Relaxed structures: P42/ncm AuI(001) on P42/mnm SnO2(100)

5 cells of AuI(001) on 6 of SnO2(100), with [2-10] along [010]; the film is strained by +0.5% and −0.6% in the plane and +0.2% along its normal. The learned potential PET-MAD placed the film on the substrate, for up to three pairs of terminations. DFT then relaxed up to 6 Å on each side of the interface, with the rest of the substrate held and the rest of the film rigid, and the same atoms of each slab alone.

The interface (30 Au, 30 I, 96 O and 48 Sn atoms), relaxed in r2SCAN+rVV10:
204
Lattice="0 9.5039 0 -9.6145 0 0 0 0 53.76" pbc="T T F"
O -6.41 1.725 6.891
O -3.206 1.725 6.891
O -0.001 1.725 6.891
O -6.41 6.477 6.891
O -3.206 6.477 6.891
O -0.001 6.477 6.891
Sn -8.013 2.321 7.925
Sn -4.808 2.321 7.925
Sn -1.603 2.321 7.925
Sn -8.013 7.073 7.925
Sn -4.808 7.073 7.925
Sn -1.603 7.073 7.925
O -6.41 3.425 8.785
O -3.205 3.425 8.785
O 0 3.425 8.785
O -6.41 8.177 8.785
O -3.205 8.177 8.785
O 0 8.177 8.785
O -8.013 0.973 9.442
O -4.809 0.973 9.442
O -1.604 0.973 9.442
O -8.013 5.725 9.442
O -4.809 5.725 9.442
O -1.604 5.725 9.442
Sn -6.411 0.005 10.327
Sn -3.206 0.005 10.327
Sn -0.001 0.005 10.327
Sn -6.411 4.757 10.327
Sn -3.206 4.757 10.327
Sn -0.001 4.757 10.327
O -8.013 3.822 11.235
O -4.809 3.822 11.235
O -1.604 3.822 11.235
O -8.013 8.574 11.235
O -4.809 8.574 11.235
O -1.604 8.574 11.235
O -6.41 1.451 11.786
O -3.205 1.451 11.786
O 0 1.451 11.786
O -6.41 6.203 11.786
O -3.205 6.203 11.786
O 0 6.203 11.786
Sn -8.012 2.376 12.699
Sn -4.807 2.376 12.699
Sn -1.602 2.376 12.699
Sn -8.012 7.128 12.699
Sn -4.807 7.128 12.699
Sn -1.602 7.128 12.699
O -6.41 3.3 13.623
O -3.205 3.3 13.623
O 0 3.3 13.623
O -6.41 8.052 13.623
O -3.205 8.052 13.623
O 0 8.052 13.623
O -8.012 0.923 14.152
O -4.807 0.923 14.152
O -1.602 0.923 14.152
O -8.012 5.676 14.152
O -4.807 5.676 14.152
O -1.602 5.676 14.152
Sn -6.41 0 15.075
Sn -3.205 0 15.075
Sn 0 0 15.075
Sn -6.41 4.752 15.075
Sn -3.205 4.752 15.075
Sn 0 4.752 15.075
O -8.012 3.828 15.999
O -4.807 3.828 15.999
O -1.602 3.828 15.999
O -8.012 8.58 15.999
O -4.807 8.58 15.999
O -1.602 8.58 15.999
O -6.41 1.452 16.527
O -3.205 1.452 16.527
O 0 1.452 16.527
O -6.41 6.204 16.527
O -3.205 6.204 16.527
O 0 6.204 16.527
Sn -8.012 2.376 17.451
Sn -4.807 2.376 17.451
Sn -1.602 2.376 17.451
Sn -8.012 7.128 17.451
Sn -4.807 7.128 17.451
Sn -1.602 7.128 17.451
O -6.41 3.3 18.375
O -3.205 3.3 18.375
O 0 3.3 18.375
O -6.41 8.052 18.375
O -3.205 8.052 18.375
O 0 8.052 18.375
O -8.012 0.923 18.903
O -4.807 0.923 18.903
O -1.602 0.923 18.903
O -8.012 5.676 18.903
O -4.807 5.676 18.903
O -1.602 5.676 18.903
Sn -6.41 0 19.827
Sn -3.205 0 19.827
Sn 0 0 19.827
Sn -6.41 4.752 19.827
Sn -3.205 4.752 19.827
Sn 0 4.752 19.827
O -8.012 3.825 20.741
O -4.807 3.825 20.743
O -1.603 3.825 20.742
O -8.013 8.577 20.742
O -4.807 8.576 20.741
O -1.602 8.577 20.743
O -6.407 1.439 21.298
O -3.205 1.44 21.297
O -0.001 1.442 21.293
O -6.411 6.192 21.294
O -3.202 6.193 21.294
O -0.001 6.192 21.297
Sn -8.012 2.38 22.194
Sn -4.806 2.382 22.199
Sn -1.602 2.38 22.197
Sn -8.014 7.134 22.197
Sn -4.806 7.13 22.195
Sn -1.601 7.132 22.2
O -6.41 3.351 23.083
O -3.203 3.352 23.087
O 0.001 3.352 23.081
O -6.411 8.105 23.076
O -3.203 8.104 23.08
O -0.001 8.103 23.095
O -8.015 1.055 23.743
O -1.602 1.053 23.747
O -8.012 5.812 23.749
O -4.805 5.804 23.741
O -4.804 1.065 23.761
O -1.603 5.81 23.756
Sn -6.408 4.7 24.588
Sn -3.205 4.692 24.602
Sn -0.001 4.692 24.594
Sn -6.411 9.449 24.581
Sn -3.201 9.441 24.594
Sn -0.003 9.453 24.604
O -8.01 4.076 25.619
O -4.812 4.087 25.633
O -1.598 4.061 25.622
O -8.007 8.848 25.632
O -4.811 8.785 25.587
O -1.604 8.844 25.646
I -0.979 1.962 28.372
I -2.862 5.783 28.442
I -4.785 0.071 28.548
I -8.596 7.642 28.463
I -6.722 3.846 28.566
Au -1.4 0.542 30.552
Au -0.475 3.368 30.551
Au -3.343 4.348 30.6
Au -9.114 6.229 30.607
Au -2.385 7.215 30.591
Au -8.154 9.064 30.636
Au -4.309 1.502 30.683
Au -7.215 2.406 30.691
Au -6.208 5.284 30.692
Au -5.269 8.149 30.699
I 0 4.77 32.733
I -1.889 8.647 32.735
I -7.695 0.959 32.822
I -3.802 2.966 32.797
I -5.744 6.714 32.844
I -4.788 0.059 35.523
I -0.942 1.96 35.523
I -6.71 3.861 35.523
I -2.865 5.762 35.523
I -8.633 7.662 35.523
Au -6.228 0.546 37.665
Au -9.115 1.494 37.67
Au -2.382 2.447 37.665
Au -5.269 3.395 37.67
Au -8.151 4.347 37.665
Au -1.423 5.296 37.67
Au -4.305 6.248 37.665
Au -7.192 7.196 37.67
Au -0.459 8.149 37.665
Au -3.346 9.097 37.67
I -7.669 1.022 39.81
I -3.823 2.922 39.81
I -9.592 4.823 39.81
I -5.746 6.724 39.81
I -1.9 8.625 39.81
I -4.792 0.071 42.53
I -0.946 1.972 42.53
I -6.715 3.873 42.53
I -2.869 5.773 42.53
I -8.638 7.674 42.53
Au -1.425 0.542 44.697
Au -4.31 1.498 44.697
Au -7.193 2.443 44.697
Au -0.464 3.399 44.697
Au -3.348 4.343 44.697
Au -6.233 5.3 44.697
Au -9.116 6.244 44.697
Au -2.387 7.2 44.697
Au -5.271 8.145 44.697
Au -8.156 9.101 44.697
I -7.677 1.022 46.868
I -3.831 2.923 46.868
I -9.6 4.824 46.868
I -5.754 6.724 46.868
I -1.908 8.625 46.868

The strained slab of P42/ncm AuI(001) alone (30 Au and 30 I atoms), relaxed in r2SCAN+rVV10:
60
Lattice="0 9.5039 0 -9.6145 0 0 0 0 32" pbc="T T F"
I -4.794 0.067 6.814
I -0.948 1.967 6.814
I -6.717 3.868 6.814
I -2.871 5.769 6.814
I -8.64 7.67 6.814
Au -1.425 0.544 8.973
Au -4.311 1.487 8.973
Au -7.193 2.445 8.973
Au -0.466 3.388 8.973
Au -3.348 4.346 8.973
Au -6.234 5.289 8.973
Au -9.116 6.246 8.973
Au -2.389 7.19 8.973
Au -5.271 8.147 8.973
Au -8.157 9.09 8.973
I -7.673 1.016 11.122
I -3.827 2.916 11.122
I -9.596 4.817 11.122
I -5.75 6.718 11.122
I -1.904 8.619 11.122
I -4.784 0.072 13.851
I -0.938 1.973 13.851
I -6.707 3.874 13.851
I -2.861 5.775 13.851
I -8.63 7.676 13.851
Au -6.224 0.559 15.992
Au -9.111 1.507 15.998
Au -2.378 2.46 15.992
Au -5.265 3.408 15.998
Au -8.147 4.361 15.992
Au -1.419 5.309 15.998
Au -4.301 6.261 15.992
Au -7.188 7.21 15.998
Au -0.456 8.162 15.992
Au -3.342 9.111 15.998
I -7.665 1.035 18.138
I -3.819 2.936 18.138
I -9.588 4.836 18.138
I -5.742 6.737 18.138
I -1.896 8.638 18.138
I -4.788 0.084 20.858
I -0.942 1.985 20.858
I -6.711 3.886 20.858
I -2.865 5.787 20.858
I -8.634 7.687 20.858
Au -1.421 0.555 23.024
Au -4.306 1.511 23.025
Au -7.19 2.456 23.024
Au -0.46 3.412 23.025
Au -3.344 4.357 23.024
Au -6.229 5.313 23.025
Au -9.113 6.257 23.024
Au -2.383 7.213 23.025
Au -5.267 8.158 23.024
Au -8.152 9.114 23.025
I -7.673 1.035 25.195
I -3.827 2.936 25.195
I -9.596 4.837 25.195
I -5.75 6.738 25.195
I -1.904 8.638 25.195
